Relaxed structures from a DFT study of gaseous MgF; name: magnesium monofluoride

They can include metastable forms and fragments. An ion may have rearranged or come apart. Learned potentials proposed many of the starting structures.

The neutral form of MgF (1 F and 1 Mg atoms, doublet), relaxed in ωB97X-D3(BJ):
2
pbc="F F F"
Mg -0.09 -0.356 -0.806
F 0.09 0.356 0.806

The cation of MgF (1 F and 1 Mg atoms, charge +1, singlet), relaxed in ωB97X-D3(BJ):
2
pbc="F F F"
Mg -0.089 -0.348 -0.774
F 0.089 0.348 0.774

The anion of MgF (1 F and 1 Mg atoms, charge -1, singlet), relaxed in ωB97X-D3(BJ):
2
pbc="F F F"
Mg -0.079 -0.389 -0.834
F 0.079 0.389 0.834
